Relaxed crystal structures

Mg2VO4 (I41/amd), relaxed in r2SCAN:
{"group": "I4_1/amd", "origin": 2, "cell": {"a": 5.839, "c": 8.459}, "sites": [["Mg", "8c", 0, 0, 0], ["V", "4b", 0, 0.25, 0.375], ["O", "16h", 0, 0.0019, 0.2456]]}

Mg2TiO4 (Fd-3m), no spin, relaxed in r2SCAN:
{"group": "Fd-3m", "origin": 2, "cell": {"a": 8.378}, "sites": [["Mg", "16c", 0, 0, 0], ["Ti", "8b", 0.375, 0.375, 0.375], ["O", "32e", 0.2482, 0.2482, 0.2482]]}

NiRh2O4 (I41/amd), relaxed in r2SCAN:
{"group": "I4_1/amd", "origin": 2, "cell": {"a": 5.963, "c": 8.62}, "sites": [["Ni", "4a", 0, 0.75, 0.125], ["Rh", "8d", 0, 0, 0.5], ["O", "16h", 0, 0.015, 0.2626]]}
